Relaxed structures from a DFT study of Ti at the Σ7 (321)[-111] symmetric tilt grain boundary in fcc Cu

They can include metastable forms and reference structures, such as a clean host or a free molecule. Learned potentials proposed many of the starting structures, and made any amorphous part.

A periodic cell (Cu199Ti), relaxed in r2SCAN with the first 32 atoms held:
200
Lattice="8.2576 -3.8621 0 8.2576 7.7243 0 0 0 24.3917" pbc="T T T"
Cu 5.228 -0.902 0.662
Cu 3.164 2.96 0.662
Cu 9.357 2.96 0.662
Cu 7.293 6.822 0.662
Cu 3.298 0.558 1.048
Cu 9.491 0.558 1.048
Cu 7.427 4.42 1.048
Cu 13.62 4.42 1.048
Cu 9.492 -2.159 1.667
Cu 7.427 1.703 1.667
Cu 13.621 1.704 1.667
Cu 11.556 5.566 1.667
Cu 7.43 -0.774 1.836
Cu 5.365 3.088 1.836
Cu 11.559 3.088 1.836
Cu 9.494 6.95 1.836
Cu 4.968 -0.919 22.712
Cu 11.162 -0.919 22.712
Cu 9.097 2.943 22.712
Cu 15.29 2.943 22.712
Cu 6.919 -2.384 23.582
Cu 4.854 1.478 23.582
Cu 11.048 1.478 23.582
Cu 8.983 5.34 23.582
Cu 0.879 0.191 23.867
Cu 7.073 0.191 23.867
Cu 5.008 4.053 23.867
Cu 11.202 4.053 23.867
Cu 2.865 -1.233 23.986
Cu 9.059 -1.233 23.986
Cu 6.994 2.629 23.986
Cu 13.188 2.629 23.986
Cu 7.427 -3.179 2.498
Cu 5.363 0.682 2.498
Cu 11.555 0.683 2.495
Cu 9.492 4.546 2.496
Cu 5.381 -1.779 3.007
Cu 3.315 2.081 3.006
Cu 9.51 2.082 3.005
Cu 7.446 5.945 3.007
Cu 3.281 -0.412 3.416
Cu 9.472 -0.414 3.415
Cu 7.408 3.449 3.411
Cu 13.602 3.449 3.414
Cu 1.227 0.919 3.948
Cu 7.419 0.917 3.943
Cu 5.355 4.781 3.946
Cu 11.551 4.781 3.946
Cu 7.428 -1.532 4.379
Cu 5.363 2.33 4.378
Cu 11.558 2.331 4.378
Cu 9.495 6.195 4.378
Cu 5.346 -0.143 4.89
Cu 11.537 -0.144 4.885
Cu 9.475 3.721 4.883
Cu 15.668 3.72 4.889
Cu 3.286 1.231 5.37
Cu 9.479 1.231 5.362
Cu 7.413 5.09 5.36
Cu 13.609 5.094 5.366
Cu 3.283 -1.254 5.815
Cu 9.471 -1.256 5.816
Cu 7.409 2.604 5.806
Cu 13.604 2.61 5.812
Cu 1.218 0.112 6.315
Cu 7.412 0.11 6.309
Cu 5.345 3.972 6.31
Cu 11.54 3.976 6.311
Cu 7.398 -2.356 6.803
Cu 5.334 1.502 6.802
Cu 11.534 1.507 6.795
Cu 9.463 5.368 6.792
Cu 5.343 -0.961 7.269
Cu 3.274 2.904 7.262
Cu 9.47 2.903 7.256
Cu 7.408 6.762 7.259
Cu 9.472 0.401 7.74
Cu 7.403 4.258 7.741
Cu 3.274 0.392 7.76
Cu 13.598 4.26 7.752
Cu 9.456 -2.098 8.186
Cu 7.394 1.771 8.173
Cu 13.595 1.77 8.18
Cu 11.521 5.63 8.183
Cu 7.407 -0.715 8.724
Cu 5.339 3.138 8.711
Cu 11.533 3.143 8.705
Cu 9.468 6.995 8.711
Cu 11.515 0.718 9.238
Cu 9.429 4.569 9.237
Cu 7.375 -3.157 9.256
Cu 5.303 0.705 9.257
Cu 5.346 -1.766 9.607
Cu 3.283 2.106 9.59
Cu 9.476 2.104 9.591
Cu 7.406 5.965 9.597
Cu 3.261 -0.506 10.139
Cu 9.467 -0.489 10.097
Cu 7.387 3.389 10.101
Cu 13.577 3.354 10.122
Cu 1.191 0.914 10.515
Cu 7.367 0.972 10.506
Cu 5.312 4.783 10.518
Cu 11.476 4.777 10.51
Cu 5.445 2.404 11.44
Cu 11.627 2.397 11.427
Cu 9.565 6.247 11.428
Ti 7.48 -1.442 11.564
Cu 5.235 -0.159 11.692
Cu 11.48 -0.167 11.679
Cu 15.601 3.644 11.688
Cu 9.407 3.664 11.676
Cu 9.464 1.21 11.771
Cu 3.259 1.265 11.774
Cu 7.419 5.069 11.78
Cu 13.544 5.059 11.771
Cu 1.007 0.896 12.879
Cu 7.164 0.922 12.868
Cu 5.106 4.741 12.866
Cu 11.277 4.733 12.868
Cu 2.959 -0.574 13.226
Cu 9.186 -0.521 13.33
Cu 7.067 3.316 13.284
Cu 13.248 3.282 13.258
Cu 5.021 -1.72 13.853
Cu 2.961 2.149 13.878
Cu 9.138 2.143 13.87
Cu 7.059 5.999 13.871
Cu 7.067 -3.111 14.035
Cu 4.994 0.759 14.065
Cu 11.212 0.773 14.082
Cu 9.112 4.617 14.06
Cu 7.078 -0.693 14.679
Cu 5.007 3.169 14.716
Cu 11.193 3.173 14.716
Cu 9.13 7.019 14.699
Cu 9.108 -2.096 15.219
Cu 7.043 1.774 15.224
Cu 13.243 1.776 15.224
Cu 11.176 5.637 15.201
Cu 2.942 0.399 15.613
Cu 7.071 4.27 15.64
Cu 13.267 4.273 15.62
Cu 9.136 0.421 15.656
Cu 4.998 -0.927 16.142
Cu 11.184 -0.921 16.154
Cu 9.122 2.94 16.155
Cu 15.317 2.939 16.152
Cu 7.044 -2.336 16.578
Cu 4.978 1.521 16.587
Cu 11.179 1.531 16.597
Cu 9.113 5.388 16.586
Cu 0.867 0.136 17.09
Cu 7.056 0.132 17.093
Cu 4.993 3.999 17.101
Cu 11.189 4.005 17.095
Cu 2.925 -1.233 17.569
Cu 9.112 -1.235 17.575
Cu 7.051 2.626 17.581
Cu 13.245 2.633 17.576
Cu 2.922 1.251 18.014
Cu 9.114 1.254 18.029
Cu 7.053 5.115 18.021
Cu 13.247 5.116 18.017
Cu 4.98 -0.115 18.516
Cu 11.172 -0.113 18.523
Cu 15.306 3.749 18.516
Cu 9.111 3.75 18.521
Cu 7.05 -1.509 19.004
Cu 4.986 2.354 19.004
Cu 11.18 2.357 19.007
Cu 9.118 6.219 19.002
Cu 9.108 -2.903 19.466
Cu 7.041 0.957 19.469
Cu 13.237 0.962 19.469
Cu 11.175 4.824 19.467
Cu 2.911 -0.393 19.954
Cu 9.101 -0.394 19.959
Cu 7.039 3.469 19.959
Cu 13.234 3.471 19.957
Cu 4.981 -1.766 20.386
Cu 2.915 2.094 20.385
Cu 9.109 2.095 20.389
Cu 7.047 5.958 20.385
Cu 7.032 -3.138 20.913
Cu 4.966 0.725 20.914
Cu 11.161 0.725 20.916
Cu 9.097 4.587 20.914
Cu 4.989 3.16 21.449
Cu 7.054 -0.704 21.452
Cu 11.185 3.16 21.451
Cu 9.12 7.022 21.451
Cu 9.085 -2.096 21.797
Cu 7.018 1.767 21.798
Cu 13.214 1.768 21.797
Cu 11.149 5.63 21.796
Cu 2.905 0.5 22.331
Cu 9.097 0.5 22.331
Cu 7.033 4.363 22.33
Cu 13.227 4.363 22.331

A periodic cell (Cu199Ti), relaxed in r2SCAN with the first 32 atoms held:
200
Lattice="8.2576 -3.8621 0 8.2576 7.7243 0 0 0 24.3917" pbc="T T T"
Cu 5.228 -0.902 0.662
Cu 3.164 2.96 0.662
Cu 9.357 2.96 0.662
Cu 7.293 6.822 0.662
Cu 3.298 0.558 1.048
Cu 9.491 0.558 1.048
Cu 7.427 4.42 1.048
Cu 13.62 4.42 1.048
Cu 9.492 -2.159 1.667
Cu 7.427 1.703 1.667
Cu 13.621 1.704 1.667
Cu 11.556 5.566 1.667
Cu 7.43 -0.774 1.836
Cu 5.365 3.088 1.836
Cu 11.559 3.088 1.836
Cu 9.494 6.95 1.836
Cu 4.968 -0.919 22.712
Cu 11.162 -0.919 22.712
Cu 9.097 2.943 22.712
Cu 15.29 2.943 22.712
Cu 6.919 -2.384 23.582
Cu 4.854 1.478 23.582
Cu 11.048 1.478 23.582
Cu 8.983 5.34 23.582
Cu 0.879 0.191 23.867
Cu 7.073 0.191 23.867
Cu 5.008 4.053 23.867
Cu 11.202 4.053 23.867
Cu 2.865 -1.233 23.986
Cu 9.059 -1.233 23.986
Cu 6.994 2.629 23.986
Cu 13.188 2.629 23.986
Cu 7.432 -3.182 2.496
Cu 5.368 0.68 2.497
Cu 11.56 0.68 2.496
Cu 9.496 4.542 2.497
Cu 5.387 -1.784 3.006
Cu 3.324 2.078 3.005
Cu 9.517 2.078 3.005
Cu 7.452 5.939 3.006
Cu 3.29 -0.418 3.413
Cu 9.483 -0.418 3.412
Cu 7.419 3.443 3.416
Cu 13.612 3.444 3.413
Cu 1.241 0.909 3.943
Cu 7.433 0.911 3.946
Cu 5.369 4.772 3.944
Cu 11.561 4.77 3.943
Cu 7.444 -1.54 4.375
Cu 5.381 2.321 4.378
Cu 11.572 2.322 4.375
Cu 9.508 6.182 4.378
Cu 5.364 -0.153 4.888
Cu 11.557 -0.152 4.883
Cu 9.492 3.708 4.887
Cu 15.684 3.709 4.884
Cu 3.308 1.217 5.363
Cu 9.499 1.219 5.365
Cu 7.435 5.079 5.366
Cu 13.628 5.081 5.365
Cu 3.304 -1.273 5.807
Cu 9.497 -1.268 5.805
Cu 7.434 2.593 5.815
Cu 13.625 2.594 5.807
Cu 1.241 0.095 6.307
Cu 7.437 0.096 6.311
Cu 5.373 3.958 6.31
Cu 11.565 3.96 6.311
Cu 7.431 -2.372 6.792
Cu 5.366 1.487 6.8
Cu 11.559 1.492 6.79
Cu 9.494 5.348 6.8
Cu 3.307 2.883 7.249
Cu 5.372 -0.98 7.264
Cu 9.502 2.884 7.264
Cu 7.436 6.745 7.256
Cu 3.304 0.367 7.737
Cu 9.502 0.376 7.746
Cu 13.631 4.239 7.746
Cu 7.439 4.236 7.754
Cu 9.494 -2.112 8.174
Cu 7.433 1.748 8.187
Cu 13.625 1.754 8.173
Cu 11.559 5.609 8.183
Cu 7.439 -0.745 8.709
Cu 5.377 3.115 8.707
Cu 11.57 3.12 8.709
Cu 9.505 6.979 8.707
Cu 7.414 -3.182 9.231
Cu 5.344 0.678 9.24
Cu 11.55 0.68 9.215
Cu 9.482 4.544 9.256
Cu 5.382 -1.793 9.603
Cu 3.317 2.065 9.569
Cu 9.516 2.069 9.599
Cu 7.447 5.941 9.59
Cu 3.306 -0.516 10.121
Cu 9.496 -0.511 10.121
Cu 7.439 3.337 10.136
Cu 13.621 3.35 10.125
Cu 1.231 0.904 10.501
Cu 7.414 0.894 10.513
Cu 5.383 4.767 10.49
Cu 11.561 4.758 10.521
Cu 7.518 -1.511 11.33
Cu 11.663 2.333 11.373
Cu 5.474 2.359 11.361
Cu 9.624 6.241 11.38
Cu 11.541 -0.216 11.613
Cu 5.317 -0.212 11.671
Cu 9.473 3.646 11.672
Cu 15.64 3.653 11.653
Cu 3.33 1.219 11.774
Cu 9.506 1.206 11.803
Cu 7.511 5.082 11.781
Cu 13.654 5.068 11.807
Cu 0.956 0.88 12.841
Cu 5.141 4.78 12.814
Cu 7.145 0.908 12.861
Cu 11.285 4.772 12.865
Cu 2.889 -0.561 13.244
Cu 9.026 -0.6 13.226
Cu 6.991 3.31 13.231
Cu 13.171 3.287 13.263
Cu 2.873 2.138 13.843
Cu 7.028 6.046 13.843
Cu 4.953 -1.689 13.864
Cu 9.039 2.216 13.862
Cu 7.009 -3.07 14.011
Cu 4.946 0.785 14.027
Ti 11.151 0.829 13.978
Cu 9.081 4.672 14.016
Cu 6.999 -0.668 14.711
Cu 4.961 3.183 14.68
Cu 11.122 3.259 14.747
Cu 9.081 7.061 14.704
Cu 9.054 -2.071 15.202
Cu 6.994 1.786 15.212
Cu 13.218 1.808 15.219
Cu 11.128 5.692 15.222
Cu 2.902 0.439 15.623
Cu 9.078 0.419 15.619
Cu 7.037 4.29 15.594
Cu 13.23 4.299 15.621
Cu 11.146 -0.9 16.135
Cu 15.293 2.967 16.144
Cu 4.95 -0.903 16.153
Cu 9.074 2.954 16.157
Cu 7.01 -2.315 16.581
Cu 4.941 1.545 16.58
Cu 11.131 1.56 16.596
Cu 9.075 5.404 16.577
Cu 0.84 0.162 17.093
Cu 7.011 0.156 17.103
Cu 4.956 4.021 17.077
Cu 11.154 4.032 17.114
Cu 2.889 -1.211 17.578
Cu 9.081 -1.215 17.569
Cu 7.011 2.649 17.567
Cu 13.213 2.652 17.57
Cu 2.895 1.269 18.022
Cu 9.081 1.267 18.02
Cu 7.022 5.131 18
Cu 13.218 5.135 18.02
Cu 4.947 -0.096 18.524
Cu 11.145 -0.101 18.511
Cu 9.08 3.762 18.52
Cu 15.277 3.762 18.513
Cu 7.028 -1.493 19.003
Cu 4.96 2.373 18.998
Cu 11.155 2.372 19.016
Cu 9.09 6.23 19
Cu 9.085 -2.889 19.463
Cu 7.02 0.975 19.466
Cu 13.215 0.973 19.457
Cu 11.151 4.837 19.474
Cu 2.888 -0.384 19.964
Cu 9.084 -0.383 19.957
Cu 7.019 3.482 19.951
Cu 13.214 3.48 19.954
Cu 4.966 -1.756 20.386
Cu 2.899 2.104 20.384
Cu 9.092 2.103 20.386
Cu 7.029 5.963 20.381
Cu 7.019 -3.131 20.911
Cu 4.955 0.735 20.917
Cu 11.148 0.73 20.911
Cu 9.082 4.594 20.916
Cu 7.047 -0.695 21.45
Cu 4.981 3.168 21.446
Cu 9.108 7.028 21.449
Cu 11.175 3.166 21.456
Cu 9.075 -2.092 21.796
Cu 7.013 1.774 21.794
Cu 13.205 1.772 21.794
Cu 11.14 5.633 21.8
Cu 2.899 0.503 22.332
Cu 9.093 0.503 22.332
Cu 7.027 4.364 22.33
Cu 13.222 4.365 22.329

A periodic cell (Cu199Ti), relaxed in r2SCAN with the first 32 atoms held:
200
Lattice="8.2576 -3.8621 0 8.2576 7.7243 0 0 0 24.3917" pbc="T T T"
Cu 5.228 -0.902 0.662
Cu 3.164 2.96 0.662
Cu 9.357 2.96 0.662
Cu 7.293 6.822 0.662
Cu 3.298 0.558 1.048
Cu 9.491 0.558 1.048
Cu 7.427 4.42 1.048
Cu 13.62 4.42 1.048
Cu 9.492 -2.159 1.667
Cu 7.427 1.703 1.667
Cu 13.621 1.704 1.667
Cu 11.556 5.566 1.667
Cu 7.43 -0.774 1.836
Cu 5.365 3.088 1.836
Cu 11.559 3.088 1.836
Cu 9.494 6.95 1.836
Cu 4.968 -0.919 22.712
Cu 11.162 -0.919 22.712
Cu 9.097 2.943 22.712
Cu 15.29 2.943 22.712
Cu 6.919 -2.384 23.582
Cu 4.854 1.478 23.582
Cu 11.048 1.478 23.582
Cu 8.983 5.34 23.582
Cu 0.879 0.191 23.867
Cu 7.073 0.191 23.867
Cu 5.008 4.053 23.867
Cu 11.202 4.053 23.867
Cu 2.865 -1.233 23.986
Cu 9.059 -1.233 23.986
Cu 6.994 2.629 23.986
Cu 13.188 2.629 23.986
Cu 7.43 -3.18 2.5
Cu 5.364 0.686 2.496
Cu 11.558 0.682 2.5
Cu 9.493 4.546 2.495
Cu 5.384 -1.777 3.005
Cu 3.316 2.084 3.007
Cu 9.51 2.082 3.005
Cu 7.447 5.943 3.01
Cu 3.279 -0.414 3.405
Cu 9.474 -0.411 3.411
Cu 7.41 3.452 3.416
Cu 13.607 3.451 3.416
Cu 1.229 0.922 3.949
Cu 7.422 0.922 3.947
Cu 11.554 4.785 3.943
Cu 5.361 4.783 3.954
Cu 7.433 -1.528 4.378
Cu 5.366 2.337 4.381
Cu 11.563 2.338 4.363
Cu 9.498 6.195 4.378
Cu 5.341 -0.138 4.881
Cu 11.541 -0.141 4.889
Cu 9.477 3.721 4.884
Cu 15.673 3.72 4.891
Cu 3.294 1.228 5.355
Cu 9.481 1.232 5.363
Cu 7.42 5.094 5.378
Cu 13.617 5.098 5.362
Cu 3.288 -1.25 5.81
Cu 9.478 -1.252 5.812
Cu 7.408 2.613 5.815
Cu 13.611 2.612 5.816
Cu 1.232 0.119 6.31
Cu 7.401 0.113 6.302
Cu 5.348 3.98 6.33
Cu 11.548 3.986 6.297
Cu 7.411 -2.353 6.8
Cu 5.342 1.508 6.801
Cu 11.533 1.521 6.786
Cu 9.476 5.37 6.801
Cu 5.35 -0.958 7.259
Cu 3.287 2.901 7.261
Cu 9.471 2.903 7.252
Cu 7.431 6.774 7.267
Cu 3.286 0.402 7.745
Cu 9.459 0.383 7.747
Cu 13.612 4.265 7.746
Cu 7.417 4.26 7.77
Cu 9.464 -2.095 8.191
Cu 7.4 1.764 8.181
Cu 13.618 1.784 8.189
Cu 11.537 5.66 8.179
Cu 7.404 -0.722 8.71
Cu 5.362 3.133 8.739
Cu 11.525 3.198 8.678
Cu 9.482 7.009 8.709
Cu 5.318 0.699 9.249
Cu 7.377 -3.151 9.262
Ti 11.51 0.733 9.329
Cu 9.445 4.59 9.259
Cu 5.354 -1.764 9.598
Cu 3.278 2.055 9.605
Cu 9.426 2.142 9.575
Cu 7.431 5.975 9.617
Cu 3.276 -0.522 10.137
Cu 13.571 3.355 10.12
Cu 9.427 -0.555 10.165
Cu 7.386 3.378 10.158
Cu 1.188 0.894 10.531
Cu 7.397 0.914 10.515
Cu 11.519 4.765 10.521
Cu 5.4 4.806 10.575
Cu 5.45 2.369 11.403
Cu 9.618 6.262 11.434
Cu 7.492 -1.492 11.469
Cu 11.684 2.398 11.529
Cu 5.299 -0.193 11.678
Cu 9.545 1.225 11.744
Cu 9.456 3.664 11.677
Cu 15.612 3.673 11.691
Cu 11.522 -0.222 11.756
Cu 3.296 1.216 11.794
Cu 7.52 5.106 11.819
Cu 13.605 5.082 11.779
Cu 0.972 0.888 12.876
Cu 7.176 0.882 12.855
Cu 5.124 4.778 12.897
Cu 11.301 4.764 12.875
Cu 9.133 -0.557 13.239
Cu 7.053 3.286 13.227
Cu 2.925 -0.559 13.272
Cu 13.269 3.331 13.298
Cu 9.12 2.135 13.845
Cu 4.992 -1.716 13.87
Cu 2.92 2.131 13.892
Cu 7.059 6.018 13.883
Cu 4.982 0.763 14.041
Cu 9.111 4.616 14.048
Cu 7.053 -3.094 14.064
Cu 11.179 0.756 14.081
Cu 7.052 -0.689 14.698
Cu 4.982 3.168 14.701
Cu 11.178 3.168 14.7
Cu 9.115 7.03 14.712
Cu 9.091 -2.085 15.216
Cu 7.027 1.774 15.199
Cu 13.222 1.778 15.23
Cu 11.157 5.635 15.219
Cu 2.928 0.402 15.638
Cu 9.122 0.409 15.616
Cu 7.055 4.266 15.614
Cu 13.249 4.275 15.641
Cu 4.981 -0.921 16.149
Cu 9.107 2.936 16.137
Cu 11.173 -0.922 16.159
Cu 15.3 2.942 16.161
Cu 7.034 -2.33 16.587
Cu 4.97 1.527 16.581
Cu 11.16 1.53 16.592
Cu 9.094 5.384 16.582
Cu 0.853 0.139 17.097
Cu 7.049 0.141 17.089
Cu 4.982 3.999 17.096
Cu 11.171 3.998 17.093
Cu 2.909 -1.236 17.578
Cu 9.104 -1.23 17.574
Cu 7.04 2.629 17.565
Cu 13.23 2.63 17.583
Cu 2.913 1.254 18.019
Cu 9.105 1.255 18.014
Cu 7.04 5.114 18.015
Cu 13.233 5.118 18.02
Cu 4.971 -0.112 18.516
Cu 11.164 -0.111 18.521
Cu 9.098 3.747 18.514
Cu 15.292 3.753 18.521
Cu 7.043 -1.504 19.005
Cu 4.979 2.356 19.003
Cu 11.17 2.357 19.008
Cu 9.105 6.217 19.002
Cu 9.1 -2.9 19.468
Cu 7.036 0.962 19.462
Cu 13.229 0.96 19.469
Cu 11.163 4.821 19.467
Cu 2.903 -0.391 19.956
Cu 9.097 -0.39 19.957
Cu 7.033 3.469 19.953
Cu 13.225 3.472 19.96
Cu 4.975 -1.766 20.387
Cu 2.912 2.096 20.387
Cu 9.103 2.096 20.386
Cu 7.039 5.958 20.385
Cu 7.027 -3.135 20.916
Cu 4.964 0.725 20.914
Cu 11.156 0.725 20.915
Cu 9.092 4.587 20.913
Cu 4.989 3.159 21.45
Cu 9.116 7.022 21.45
Cu 7.052 -0.701 21.45
Cu 11.181 3.16 21.453
Cu 9.082 -2.094 21.796
Cu 7.017 1.767 21.795
Cu 13.21 1.767 21.797
Cu 11.146 5.63 21.795
Cu 2.902 0.5 22.331
Cu 9.096 0.501 22.332
Cu 7.032 4.362 22.328
Cu 13.225 4.364 22.333

A periodic cell (Cu199Ti), relaxed in r2SCAN with the first 32 atoms held:
200
Lattice="8.2576 -3.8621 0 8.2576 7.7243 0 0 0 24.3917" pbc="T T T"
Cu 5.228 -0.902 0.662
Cu 3.164 2.96 0.662
Cu 9.357 2.96 0.662
Cu 7.293 6.822 0.662
Cu 3.298 0.558 1.048
Cu 9.491 0.558 1.048
Cu 7.427 4.42 1.048
Cu 13.62 4.42 1.048
Cu 9.492 -2.159 1.667
Cu 7.427 1.703 1.667
Cu 13.621 1.704 1.667
Cu 11.556 5.566 1.667
Cu 7.43 -0.774 1.836
Cu 5.365 3.088 1.836
Cu 11.559 3.088 1.836
Cu 9.494 6.95 1.836
Cu 4.968 -0.919 22.712
Cu 11.162 -0.919 22.712
Cu 9.097 2.943 22.712
Cu 15.29 2.943 22.712
Cu 6.919 -2.384 23.582
Cu 4.854 1.478 23.582
Cu 11.048 1.478 23.582
Cu 8.983 5.34 23.582
Cu 0.879 0.191 23.867
Cu 7.073 0.191 23.867
Cu 5.008 4.053 23.867
Cu 11.202 4.053 23.867
Cu 2.865 -1.233 23.986
Cu 9.059 -1.233 23.986
Cu 6.994 2.629 23.986
Cu 13.188 2.629 23.986
Cu 7.43 -3.18 2.496
Cu 5.366 0.684 2.495
Cu 11.561 0.682 2.498
Cu 9.495 4.545 2.494
Cu 5.384 -1.781 3.004
Cu 3.32 2.083 3.006
Cu 9.514 2.081 3.003
Cu 7.448 5.942 3.005
Cu 3.286 -0.413 3.411
Cu 9.48 -0.413 3.412
Cu 7.415 3.448 3.414
Cu 13.61 3.448 3.415
Cu 1.234 0.915 3.943
Cu 7.429 0.919 3.946
Cu 5.366 4.779 3.948
Cu 11.558 4.776 3.941
Cu 7.437 -1.533 4.371
Cu 5.374 2.331 4.377
Cu 11.567 2.331 4.369
Cu 9.499 6.19 4.371
Cu 5.355 -0.142 4.882
Cu 11.551 -0.142 4.888
Cu 9.486 3.719 4.882
Cu 15.679 3.715 4.886
Cu 3.297 1.23 5.362
Cu 9.494 1.232 5.36
Cu 7.429 5.089 5.37
Cu 13.622 5.089 5.362
Cu 3.289 -1.264 5.795
Cu 9.486 -1.258 5.803
Cu 7.425 2.608 5.812
Cu 13.619 2.603 5.813
Cu 1.23 0.107 6.308
Cu 7.423 0.11 6.303
Cu 5.365 3.971 6.319
Cu 11.557 3.971 6.306
Cu 7.418 -2.364 6.793
Cu 5.356 1.507 6.797
Cu 11.553 1.512 6.785
Cu 9.482 5.367 6.797
Cu 5.346 -0.97 7.245
Cu 3.293 2.897 7.258
Cu 9.493 2.903 7.257
Cu 7.423 6.758 7.265
Cu 3.295 0.384 7.723
Cu 9.486 0.399 7.726
Cu 13.622 4.248 7.751
Cu 7.426 4.252 7.761
Cu 9.477 -2.097 8.172
Cu 7.416 1.771 8.181
Cu 13.614 1.763 8.191
Cu 11.545 5.622 8.172
Cu 7.404 -0.729 8.675
Cu 5.358 3.135 8.726
Cu 11.562 3.145 8.71
Cu 9.491 7.008 8.707
Cu 5.331 0.689 9.226
Cu 11.526 0.707 9.222
Cu 9.469 4.571 9.247
Cu 7.405 -3.158 9.255
Cu 5.373 -1.779 9.586
Cu 3.308 2.076 9.593
Cu 9.506 2.101 9.584
Cu 7.444 5.962 9.597
Cu 3.292 -0.504 10.086
Cu 9.451 -0.482 10.074
Cu 7.427 3.362 10.145
Cu 13.613 3.355 10.137
Cu 1.238 0.944 10.519
Cu 7.4 0.899 10.492
Cu 5.346 4.776 10.531
Cu 11.55 4.802 10.516
Cu 7.562 -1.473 11.415
Cu 5.492 2.346 11.386
Cu 11.654 2.406 11.419
Cu 9.614 6.266 11.395
Cu 5.348 -0.215 11.649
Ti 11.453 -0.237 11.723
Cu 9.453 3.695 11.67
Cu 15.651 3.679 11.672
Cu 3.36 1.13 11.802
Cu 9.435 1.267 11.773
Cu 7.466 5.111 11.793
Cu 13.663 5.095 11.784
Cu 9.234 -2.942 12.865
Cu 7.162 0.885 12.86
Cu 13.387 0.938 12.879
Cu 11.299 4.773 12.862
Cu 7.046 3.293 13.214
Cu 2.874 -0.572 13.31
Cu 9.117 -0.532 13.282
Cu 13.236 3.323 13.259
Cu 4.966 -1.708 13.863
Cu 2.902 2.111 13.897
Cu 9.108 2.161 13.874
Cu 7.059 6.05 13.872
Cu 7.034 -3.072 14.033
Cu 4.965 0.756 14.031
Cu 9.094 4.645 14.037
Cu 11.163 0.774 14.114
Cu 7.02 -0.677 14.715
Cu 4.96 3.176 14.67
Cu 11.164 3.188 14.709
Cu 9.093 7.059 14.728
Cu 9.065 -2.075 15.225
Cu 7.007 1.787 15.199
Cu 13.214 1.789 15.216
Cu 11.134 5.633 15.228
Cu 9.101 0.425 15.641
Cu 7.045 4.279 15.598
Cu 13.24 4.281 15.623
Cu 2.913 0.402 15.66
Cu 4.958 -0.92 16.154
Cu 11.155 -0.918 16.161
Cu 15.283 2.947 16.156
Cu 9.095 2.951 16.152
Cu 7.017 -2.326 16.589
Cu 4.956 1.537 16.573
Cu 11.15 1.545 16.605
Cu 9.08 5.397 16.59
Cu 0.837 0.147 17.105
Cu 7.031 0.149 17.093
Cu 4.972 4.005 17.082
Cu 11.164 4.007 17.102
Cu 2.896 -1.233 17.591
Cu 9.09 -1.223 17.581
Cu 7.027 2.639 17.562
Cu 13.22 2.636 17.576
Cu 2.902 1.261 18.022
Cu 9.093 1.262 18.022
Cu 7.028 5.117 18.012
Cu 13.224 5.121 18.019
Cu 4.962 -0.105 18.517
Cu 11.156 -0.104 18.52
Cu 9.089 3.755 18.521
Cu 15.282 3.755 18.521
Cu 7.032 -1.5 19.006
Cu 4.969 2.362 18.998
Cu 11.16 2.364 19.017
Cu 9.094 6.223 19.01
Cu 9.091 -2.896 19.471
Cu 7.028 0.969 19.463
Cu 13.222 0.965 19.463
Cu 11.156 4.825 19.472
Cu 2.895 -0.387 19.958
Cu 9.09 -0.387 19.959
Cu 7.024 3.473 19.953
Cu 13.219 3.474 19.957
Cu 4.967 -1.763 20.386
Cu 2.905 2.1 20.387
Cu 9.097 2.098 20.39
Cu 7.031 5.959 20.385
Cu 7.021 -3.134 20.916
Cu 4.958 0.729 20.913
Cu 11.151 0.728 20.916
Cu 9.085 4.589 20.916
Cu 7.048 -0.698 21.448
Cu 4.984 3.163 21.448
Cu 11.179 3.163 21.457
Cu 9.113 7.024 21.453
Cu 9.077 -2.093 21.798
Cu 7.013 1.769 21.796
Cu 13.207 1.768 21.796
Cu 11.142 5.632 21.796
Cu 2.901 0.502 22.332
Cu 9.093 0.501 22.334
Cu 7.029 4.363 22.33
Cu 13.222 4.364 22.332
